Relaxed surfaces of SrAuAl4 (Cmcm)

Miller indices refer to the conventional cell with roughly a = 4.3 Å, b = 16.5 Å, c = 7.0 Å. A slab's termination, or an adsorbate's site, needn't be the most stable one. Unless it was free, the lattice is the bulk crystal's, which may come from another functional.

A (100) slab (40 Al, 10 Au and 10 Sr atoms), relaxed in r2SCAN:
60
Lattice="6.9747 0 0 0 16.0701 0 0 0 24.0743" pbc="T T F"
Sr 1.744 5.944 7.353
Sr 5.231 10.126 7.353
Al 0.398 2.744 7.562
Al 3.089 2.744 7.562
Al 3.885 13.326 7.562
Al 6.577 13.326 7.562
Au 5.231 4.271 7.72
Au 1.744 11.799 7.72
Al 5.231 6.819 7.945
Al 1.744 9.251 7.945
Al 0 0 7.978
Al 3.487 0 7.978
Al 1.744 1.166 9.834
Al 3.867 5.163 9.808
Al 6.595 5.163 9.808
Al 0 8.035 9.792
Al 3.487 8.035 9.792
Al 0.38 10.908 9.808
Al 3.107 10.908 9.808
Al 5.231 14.904 9.834
Sr 5.231 1.973 9.892
Au 1.744 3.681 9.869
Au 5.231 12.389 9.869
Sr 1.744 14.097 9.892
Al 0 0 12.037
Al 3.487 0 12.037
Al 0.402 2.908 12.037
Al 3.085 2.908 12.037
Au 5.231 4.429 12.037
Sr 1.744 6.111 12.037
Al 5.231 6.922 12.037
Al 1.744 9.148 12.037
Sr 5.231 9.959 12.037
Au 1.744 11.641 12.037
Al 3.889 13.162 12.037
Al 6.573 13.162 12.037
Al 1.744 1.166 14.241
Sr 5.231 1.973 14.182
Au 1.744 3.681 14.206
Au 5.231 12.389 14.206
Sr 1.744 14.097 14.182
Al 5.231 14.904 14.241
Al 3.867 5.163 14.266
Al 6.595 5.163 14.266
Al 0 8.035 14.282
Al 3.487 8.035 14.282
Al 0.38 10.908 14.266
Al 3.107 10.908 14.266
Al 0 0 16.097
Al 3.487 0 16.097
Al 5.231 6.819 16.13
Al 1.744 9.251 16.13
Au 5.231 4.271 16.354
Au 1.744 11.799 16.354
Al 0.398 2.744 16.512
Al 3.089 2.744 16.512
Al 3.885 13.326 16.512
Al 6.577 13.326 16.512
Sr 1.744 5.944 16.722
Sr 5.231 10.126 16.722

A (130) slab (32 Al, 8 Au and 8 Sr atoms), relaxed in r2SCAN:
48
Lattice="6.9747 0 0 0 10.3386 0 0 0 28.602" pbc="T T F"
Al 0.426 0.164 7.869
Al 3.061 0.164 7.869
Al 1.744 7.852 8.315
Sr 5.231 8.121 8.553
Au 5.231 1.353 8.698
Al 5.231 3.917 8.79
Al 0.366 5.675 9.334
Al 3.122 5.675 9.334
Sr 1.744 2.718 9.364
Au 1.744 9.725 10.119
Al 3.874 0.594 10.778
Al 6.588 0.594 10.778
Al 0.39 7.73 11.118
Al 3.097 7.73 11.118
Al 1.744 4.954 11.657
Sr 5.231 5.388 12.009
Au 5.231 8.888 11.96
Al 0.327 2.704 12.733
Al 3.16 2.704 12.733
Sr 1.744 10.143 13.179
Au 1.744 6.914 13.286
Al 5.231 0.614 13.417
Al 3.896 8.044 14.116
Al 6.566 8.044 14.116
Al 0.408 5.024 14.486
Al 3.079 5.024 14.486
Al 1.744 2.115 15.185
Au 5.231 6.154 15.316
Sr 5.231 2.925 15.423
Al 3.815 0.025 15.869
Al 6.647 0.025 15.869
Au 1.744 4.18 16.642
Sr 1.744 7.68 16.593
Al 5.231 8.114 16.945
Al 3.877 5.338 17.484
Al 6.585 5.338 17.484
Al 0.387 2.135 17.824
Al 3.1 2.135 17.824
Au 5.231 3.342 18.483
Sr 5.231 0.011 19.238
Al 3.853 7.393 19.268
Al 6.609 7.393 19.268
Al 1.744 9.151 19.812
Au 1.744 1.377 19.904
Sr 1.744 4.946 20.049
Al 5.231 5.216 20.287
Al 3.914 2.565 20.733
Al 6.548 2.565 20.733

A (112) slab (32 Al, 8 Au and 8 Sr atoms), relaxed in r2SCAN:
48
Lattice="8.3226 0 0 -2.2603 10.8987 0 0 0 25.0039" pbc="T T F"
Al 3.326 10.68 7.792
Sr 4.684 7.672 7.871
Au 4.268 1.91 8.076
Al 4.458 4.49 8.204
Al 6.639 2.401 8.582
Sr 1.374 3.077 8.552
Al 1.625 6.309 8.584
Al 7.102 5.252 8.749
Al -0.634 8.305 8.809
Al 6.028 10.649 8.807
Al 2.712 0.132 8.909
Au 1.868 8.82 9.007
Al 4.377 2.892 10.428
Au 3.065 5.161 10.563
Al 3.293 7.761 10.885
Sr 5.807 0.052 10.99
Al 5.495 5.69 10.996
Al 6.013 8.656 11.07
Al 7.192 3.255 11.187
Al 0.492 9.512 11.186
Al 0.493 0.77 11.359
Sr 0.184 6.33 11.504
Au 2.928 1.181 11.851
Al 1.64 3.489 11.908
Al 3.292 6.164 13.096
Au 2.004 8.472 13.153
Sr 4.748 3.323 13.5
Al 4.439 8.883 13.645
Al 4.44 0.141 13.818
Al 6.063 6.398 13.817
Al 7.242 0.997 13.934
Al -0.563 3.963 14.008
Sr -0.875 9.601 14.014
Al 1.639 1.892 14.119
Au 1.867 4.492 14.441
Al 0.556 6.761 14.576
Au 3.064 0.833 15.997
Al 2.22 9.521 16.095
Al 5.566 1.348 16.195
Al 4.967 9.903 16.197
Al 6.153 4.401 16.255
Al 3.307 3.344 16.419
Al 6.616 7.252 16.422
Sr 3.558 6.576 16.452
Al 0.474 5.163 16.8
Au 0.664 7.743 16.928
Sr 0.249 1.98 17.133
Al -0.654 9.871 17.212

A (110) slab (24 Al, 6 Au and 6 Sr atoms), relaxed in r2SCAN:
36
Lattice="6.9747 0 0 0 8.3226 0 0 0 27.3905" pbc="T T F"
Sr 5.231 2.544 7.739
Al 1.744 1.696 7.969
Au 1.744 4.204 8.408
Al 3.887 5.691 8.606
Al 6.575 5.691 8.606
Al 0.288 0.032 9.594
Al 3.199 0.032 9.594
Al 0.387 2.792 10.234
Al 3.1 2.792 10.234
Au 5.231 4.225 10.639
Sr 1.744 5.854 11.078
Al 5.231 6.711 11.07
Al 1.744 0.51 11.961
Sr 5.231 1.292 12.108
Au 1.744 2.958 12.568
Al 3.885 4.386 12.922
Al 6.577 4.386 12.922
Al 0 7.192 13.695
Al 3.487 7.192 13.695
Al 0.398 1.676 14.469
Al 3.089 1.676 14.469
Au 5.231 3.104 14.823
Sr 1.744 4.771 15.282
Al 5.231 5.552 15.43
Sr 5.231 0.208 16.313
Al 1.744 7.674 16.32
Au 1.744 1.837 16.752
Al 3.874 3.27 17.157
Al 6.588 3.27 17.157
Al 3.775 6.031 17.797
Al 6.687 6.031 17.797
Al 0.4 0.372 18.784
Al 3.087 0.372 18.784
Au 5.231 1.858 18.983
Al 5.231 4.366 19.421
Sr 1.744 3.518 19.651

A (010) slab (32 Al, 8 Au and 8 Sr atoms), relaxed in r2SCAN:
48
Lattice="6.9747 0 0 0 8.6743 0 0 0 31.4701" pbc="T T F"
Al 0.327 0 8.01
Al 3.16 0 8.01
Al 1.744 2.085 8.857
Al 1.744 6.589 8.857
Sr 5.231 2.184 9.306
Sr 5.231 6.49 9.306
Al 0.406 4.337 10.596
Al 3.082 4.337 10.596
Al 0.403 0 10.684
Al 3.085 0 10.684
Au 1.744 2.181 11.415
Au 1.744 6.493 11.415
Au 5.231 4.337 12.019
Au 5.231 0 12.097
Al 3.894 2.18 12.813
Al 6.568 2.18 12.813
Al 3.894 6.494 12.813
Al 6.568 6.494 12.813
Sr 1.744 0 13.825
Sr 1.744 4.337 13.834
Al 5.231 0 14.608
Al 5.231 4.337 14.556
Al 0 2.169 15.735
Al 3.487 2.169 15.735
Al 0 6.506 15.735
Al 3.487 6.506 15.735
Al 1.744 0 16.862
Al 1.744 4.337 16.914
Sr 5.231 0 17.645
Sr 5.231 4.337 17.637
Al 0.406 2.18 18.657
Al 3.081 2.18 18.657
Al 0.406 6.494 18.657
Al 3.081 6.494 18.657
Au 1.744 0 19.373
Au 1.744 4.337 19.451
Au 5.231 2.181 20.055
Au 5.231 6.493 20.055
Al 3.89 0 20.786
Al 6.572 0 20.786
Al 3.893 4.337 20.874
Al 6.569 4.337 20.874
Sr 1.744 2.184 22.165
Sr 1.744 6.49 22.165
Al 5.231 2.085 22.614
Al 5.231 6.589 22.614
Al 3.814 0 23.46
Al 6.648 0 23.46

A (021) slab (32 Al, 8 Au and 8 Sr atoms), relaxed in r2SCAN with the first 14 atoms held:
48
Lattice="4.3372 0 0 0 21.2799 0 0 0 26.0241" pbc="T T F"
Au 0 4.486 11.427
Au 2.169 15.126 11.427
Al 2.169 5.908 11.987
Al 0 16.548 11.987
Al 0 0 13.012
Sr 0 8.032 12.967
Al 2.169 10.64 13.012
Sr 2.169 18.672 12.967
Sr 2.169 2.608 13.057
Sr 0 13.248 13.057
Al 0 4.732 14.037
Al 2.169 15.372 14.037
Au 2.169 6.154 14.597
Au 0 16.794 14.597
Sr 0 8.72 7.54
Sr 0 3.626 7.614
Al 2.169 6.253 8.166
Al 2.169 10.826 8.658
Al 0 0.098 8.833
Au 2.169 1.598 9.198
Au 0 12.155 9.301
Al 0 6.458 9.841
Al 2.169 4.095 9.934
Al 0 14.615 9.929
Al 2.169 17.322 10.023
Al 2.169 8.315 10.265
Al 0 19.097 10.363
Al 2.169 12.652 10.641
Al 0 1.975 10.749
Al 0 10.256 10.867
Al 2.169 21.001 10.893
Al 0 10.919 15.131
Al 2.169 0.384 15.157
Al 2.169 8.665 15.275
Al 0 19.267 15.383
Al 2.169 12.822 15.661
Al 0 2.325 15.759
Al 0 14.597 16.001
Al 0 6.545 16.09
Al 2.169 17.305 16.095
Al 2.169 4.182 16.183
Au 2.169 19.765 16.723
Au 0 9.041 16.826
Al 2.169 10.542 17.192
Al 0 21.094 17.366
Al 0 4.387 17.858
Sr 2.169 7.014 18.41
Sr 2.169 1.92 18.484

A (131) slab (64 Al, 16 Au and 16 Sr atoms), relaxed in r2SCAN with the first 38 atoms held:
96
Lattice="10.8587 0 0 -3.6312 14.751 0 0 0 27.6247" pbc="T T F"
Sr 2.357 2.516 11.954
Al 2.582 5.698 11.999
Sr 5.971 9.892 11.954
Al 6.196 13.073 11.999
Au 0.084 4.905 12.063
Au 3.698 12.281 12.063
Al 6.72 6.601 12.295
Al -0.525 13.976 12.295
Au 9.742 0.921 12.527
Au 2.497 8.296 12.527
Al 7.244 0.129 12.59
Sr 7.469 3.31 12.635
Al -0.001 7.504 12.59
Sr 0.224 10.685 12.635
Al 4.605 1.415 13.675
Al 8.218 8.791 13.675
Al 4.48 4.401 13.812
Al 9.117 5.794 13.77
Al -2.765 11.776 13.812
Al 1.872 13.169 13.77
Al 0.742 0.01 13.95
Al -0.157 3.007 13.855
Al 4.355 7.386 13.95
Al 3.457 10.383 13.855
Al 8.961 1.297 15.034
Sr 1.491 5.491 14.989
Al 1.716 8.673 15.034
Sr 5.105 12.867 14.989
Au 6.463 0.505 15.098
Au -0.782 7.88 15.098
Al 2.24 2.2 15.33
Al 5.854 9.576 15.33
Al 6.378 3.103 15.625
Au 8.876 3.896 15.562
Al -0.867 10.479 15.625
Au 1.631 11.271 15.562
Sr 6.603 6.285 15.67
Sr -0.642 13.66 15.67
Al 3.972 7.134 7.832
Al 5.244 4.755 7.924
Al 6.416 10.621 8.124
Al -1.215 5.221 8.183
Al 3.073 3.067 8.275
Sr 7.214 7.392 8.388
Sr -0.613 14.217 8.697
Au 4.45 9.328 8.937
Au 0.988 1.944 9.142
Al -2.002 10.423 9.122
Sr 8.291 0.458 9.35
Al 7.562 4.055 9.287
Sr 0.81 7.795 9.304
Al 5.427 2.566 9.414
Al 0.465 11.167 9.412
Al 0.886 4.484 9.498
Au 3.191 5.376 9.528
Al 4.464 11.911 9.498
Au 6.944 12.635 9.519
Al 2.075 13.043 10.202
Al 2.707 10.16 10.644
Al 0.624 0.035 10.743
Al 9.963 2.891 10.679
Al 4.302 7.454 10.707
Al 8.989 5.895 10.783
Al 5.239 4.809 10.94
Al 5.134 0.706 11.104
Al -1.995 8.549 11.067
Al -2.08 12.142 11.168
Al 0.212 0.72 16.521
Al 3.795 4.035 16.456
Al 3.71 7.628 16.558
Al 7.334 11.368 16.684
Al 3.585 10.281 16.842
Al 4.723 1.391 16.882
Al 8.272 8.723 16.917
Al 2.61 13.286 16.946
Al -0.992 6.016 16.98
Al -0.36 3.134 17.423
Au 5.63 3.542 18.106
Al 8.11 4.266 18.127
Au -1.476 10.8 18.097
Al 0.829 11.693 18.126
Al 1.25 5.01 18.212
Al 7.147 13.611 18.211
Sr 7.914 0.968 18.275
Sr 0.905 8.382 18.32
Al 5.011 12.122 18.337
Al 3.717 5.753 18.503
Au 0.727 14.233 18.483
Au 8.123 6.848 18.687
Sr 2.328 1.96 18.928
Sr 5.36 8.785 19.236
Al -1.358 13.11 19.349
Al 2.93 10.956 19.441
Al 6.158 5.556 19.501
Al 7.33 11.422 19.701
Al 8.602 9.043 19.793

A (001) slab (32 Al, 8 Au and 8 Sr atoms), relaxed in r2SCAN with the first 18 atoms held:
48
Lattice="8.3226 0 0 2.2603 8.3747 0 0 0 29.3494" pbc="T T F"
Sr 2.438 1.588 12.931
Al 7.829 2.379 12.931
Au 5.404 3.034 12.931
Sr 3.568 5.775 12.931
Al 8.959 6.567 12.931
Au 6.534 7.221 12.931
Al 5.521 0.756 14.286
Al 6.651 4.943 14.286
Al 0 0 14.675
Al 1.13 4.187 14.675
Al 3.932 3.431 15.063
Al 5.062 7.619 15.063
Au 4.049 1.153 16.418
Al 1.624 1.808 16.418
Sr 7.014 2.599 16.418
Au 5.179 5.341 16.418
Al 2.754 5.995 16.418
Sr 8.145 6.787 16.418
Al 2.51 8.296 7.684
Al 5.131 7.597 8.012
Sr 7.078 2.607 8.896
Sr 8.22 6.731 9.139
Al 1.688 1.312 9.348
Al 2.153 3.923 9.37
Al 3.055 6.413 9.374
Au 4.206 1.023 9.495
Au 5.349 5.35 9.457
Al 4.369 3.3 10.645
Al 5.072 7.611 10.809
Al 0.024 0.011 11.175
Al 5.687 0.754 11.539
Al 6.677 4.9 11.553
Al 9.258 4.235 11.657
Al 2.455 8.327 17.693
Al 3.765 3.434 17.81
Al 5.036 7.662 17.796
Al 9.429 4.176 18.175
Al 6.641 4.951 18.54
Al 5.084 0.888 18.704
Au 5.247 3.165 19.855
Au 6.364 7.212 19.893
Al 7.3 0.264 19.979
Al 7.764 2.875 20.001
Al 8.658 6.149 19.975
Sr 3.493 5.831 20.21
Sr 2.374 1.58 20.454
Al 6.582 4.965 21.337
Al 9.203 4.266 21.666

A (011) slab (32 Al, 8 Au and 8 Sr atoms), relaxed in r2SCAN with the first 18 atoms held:
48
Lattice="4.3372 0 0 0 17.5184 0 0 0 28.3719" pbc="T T F"
Al 2.169 8.799 11.787
Au 0 1.978 12.423
Al 2.169 5.982 12.586
Al 0 14.742 12.586
Au 0 9.987 12.749
Al 2.169 3.166 13.385
Sr 2.169 17.216 13.413
Al 0 7.683 13.749
Al 0 12.234 14.098
Al 2.169 9.878 14.274
Al 2.169 14.43 14.623
Al 0 1.428 14.987
Sr 0 4.897 14.958
Au 2.169 12.126 15.623
Al 2.169 7.371 15.785
Al 0 16.13 15.785
Au 2.169 2.616 15.948
Al 0 13.313 16.584
Al 0 11.574 8.057
Al 2.169 13.007 8.299
Al 0 16.393 8.448
Sr 0 2.439 8.53
Au 2.169 10.288 9.103
Au 2.169 0.07 9.371
Al 0 13.967 9.569
Sr 0 7.09 9.822
Al 2.169 4.669 9.914
Al 0 10.262 10.317
Al 2.169 15.32 10.507
Al 2.169 2.125 10.896
Al 0 17.347 10.979
Al 0 4.361 11.553
Sr 2.169 12.383 11.732
Sr 0 9.729 16.64
Al 2.169 0.233 16.818
Al 2.169 4.765 17.393
Al 0 2.469 17.476
Al 0 6.793 17.865
Al 2.169 11.85 18.055
Al 0 17.443 18.458
Sr 2.169 15.022 18.55
Al 2.169 8.145 18.803
Au 0 4.524 19.001
Au 0 11.824 19.269
Sr 2.169 2.155 19.842
Al 2.169 5.719 19.924
Al 0 9.105 20.073
Al 2.169 10.538 20.315

A (061) slab (120 Al, 30 Au and 30 Sr atoms), relaxed in r2SCAN with the first 63 atoms held:
180
Lattice="13.0115 0 0 -2.1686 22.4138 0 0 0 28.2495" pbc="T T F"
Al 0 3.256 11.798
Al 4.337 3.256 11.798
Al 8.674 3.256 11.798
Sr 2.169 8.834 11.862
Sr 6.506 8.834 11.862
Sr 10.843 8.834 11.862
Al 2.169 17.755 11.868
Al 6.506 17.755 11.868
Al 10.843 17.755 11.868
Au 0 16.237 12.041
Au 4.337 16.237 12.041
Au 8.674 16.237 12.041
Al 2.169 1.235 12.197
Al 6.506 1.235 12.197
Al 10.843 1.235 12.197
Al 0 13.7 12.701
Al 4.337 13.7 12.701
Al 8.674 13.7 12.701
Al 0 6.511 13.049
Al 4.337 6.511 13.049
Al 8.674 6.511 13.049
Al 2.169 21.736 13.396
Al 6.506 21.736 13.396
Al 10.843 21.736 13.396
Al 2.169 11.788 13.9
Al 6.506 11.788 13.9
Al 10.843 11.788 13.9
Au 2.169 19.199 14.056
Au 6.506 19.199 14.056
Au 10.843 19.199 14.056
Sr 2.169 4.188 14.235
Sr 6.506 4.188 14.235
Sr 10.843 4.188 14.235
Al 0 17.681 14.229
Al 4.337 17.681 14.229
Al 8.674 17.681 14.229
Al 0 9.767 14.299
Al 4.337 9.767 14.299
Al 8.674 9.767 14.299
Al 0 1.853 14.368
Al 4.337 1.853 14.368
Al 8.674 1.853 14.368
Sr 2.169 15.346 14.363
Sr 6.506 15.346 14.363
Sr 10.843 15.346 14.363
Au 2.169 0.334 14.542
Au 6.506 0.334 14.542
Au 10.843 0.334 14.542
Al 2.169 7.746 14.697
Al 6.506 7.746 14.697
Al 10.843 7.746 14.697
Al 0 20.211 15.201
Al 4.337 20.211 15.201
Al 8.674 20.211 15.201
Al 0 13.022 15.549
Al 4.337 13.022 15.549
Al 8.674 13.022 15.549
Al 0 5.834 15.897
Al 4.337 5.834 15.897
Al 8.674 5.834 15.897
Al 2.169 18.299 16.4
Al 6.506 18.299 16.4
Al 10.843 18.299 16.4
Al 6.418 16.154 8.424
Al 10.93 16.179 8.476
Al 2.171 8.472 8.58
Al 6.497 8.469 8.577
Al 10.851 8.468 8.576
Al 0.899 21.251 8.649
Al 3.408 21.265 8.661
Al -1.723 21.317 8.809
Al 6.042 21.31 8.821
Sr 8.668 13.687 8.942
Sr 2.157 2.137 9.043
Sr 10.851 2.116 9.047
Au 2.168 5.986 9.045
Au 6.506 5.979 9.046
Au 10.848 5.983 9.047
Sr -0.041 13.605 8.995
Sr 4.383 13.602 8.972
Sr 6.511 2.14 9.052
Al 4.335 4.548 9.101
Al 8.683 4.547 9.1
Al -0.001 4.552 9.08
Al 6.469 18.76 9.314
Al 10.867 18.772 9.323
Au 8.676 9.664 9.444
Al 2.169 11.073 9.426
Al 6.522 11.072 9.437
Al 10.827 11.072 9.435
Al 2.175 18.921 9.371
Au -0.003 9.679 9.459
Au 4.34 9.676 9.466
Al 0.14 17.175 9.593
Al 4.215 17.167 9.601
Al 8.66 17.204 9.59
Al 8.673 7.118 9.945
Al 0.004 7.121 9.969
Al 4.338 7.119 9.963
Al 4.33 0.226 10.817
Al 0.01 0.415 10.912
Al 8.668 0.427 10.905
Al 2.17 15.216 10.895
Al 6.512 15.174 11.002
Al 10.833 15.163 11.023
Al 10.836 5.149 11.353
Al 2.179 5.162 11.354
Al 6.499 5.15 11.353
Sr 8.669 20.254 11.376
Au 2.172 12.705 11.487
Au 6.51 12.663 11.509
Au 10.836 12.659 11.508
Al 0.009 11.184 11.625
Al 4.33 11.181 11.626
Al 8.673 11.179 11.595
Sr -0.012 20.147 11.647
Sr 4.349 20.15 11.654
Au 0.003 3.319 16.546
Au 4.29 3.303 16.533
Au 8.643 3.321 16.477
Al 10.864 1.828 16.61
Al 2.154 1.765 16.688
Al 6.466 1.805 16.673
Sr 6.44 10.848 16.786
Sr 10.897 10.866 16.803
Al -0.013 16.619 16.762
Al 4.357 16.655 16.762
Al 0.046 8.411 16.936
Al 4.278 8.409 16.927
Al 8.681 8.41 16.932
Al 8.652 16.577 16.858
Sr 6.537 21.799 17.003
Au 2.162 6.841 17.096
Au 10.836 6.823 17.084
Au 6.512 6.854 17.062
Sr 2.161 11.14 17.124
Sr 2.204 21.741 17.125
Al 10.166 14.415 17.343
Sr 10.813 21.757 17.253
Al 7.145 14.373 17.383
Al 6.463 4.343 17.636
Al 2.169 4.343 17.688
Al 10.806 4.286 17.661
Al 0.019 19.199 17.721
Al 4.308 14.248 17.829
Al 4.368 19.226 17.772
Al 8.666 19.162 17.832
Al 0.006 14.252 17.983
Al 8.634 12.39 18.828
Al 8.477 2.532 18.895
Al 0.455 2.469 18.998
Al 4.269 2.468 18.991
Al 6.554 8.411 19.114
Al 10.802 8.4 19.153
Al 2.169 8.556 19.155
Au -0.068 9.746 19.2
Au 4.403 9.731 19.189
Au 8.683 9.835 19.153
Al 2.346 0.656 19.314
Al 6.451 0.851 19.254
Al 10.964 1.672 19.366
Au 2.162 13.647 19.37
Sr 2.158 17.035 19.364
Sr 10.937 17.208 19.435
Sr -0.013 5.975 19.529
Au 10.927 13.463 19.514
Sr 6.398 17.229 19.523
Sr 8.614 5.899 19.636
Sr 4.362 6.001 19.61
Au 6.375 13.525 19.641
Al 0.158 12.201 19.812
Al 8.686 14.895 19.776
Al 4.815 20.804 19.835
Al 4.129 12.116 19.886
Al 0.178 20.502 19.927
Al 6.551 10.966 20.063
Al 10.809 10.98 20.1
Al 8.961 0.133 20.243
Al 6.397 3.477 20.283
Al 4.236 14.714 20.544
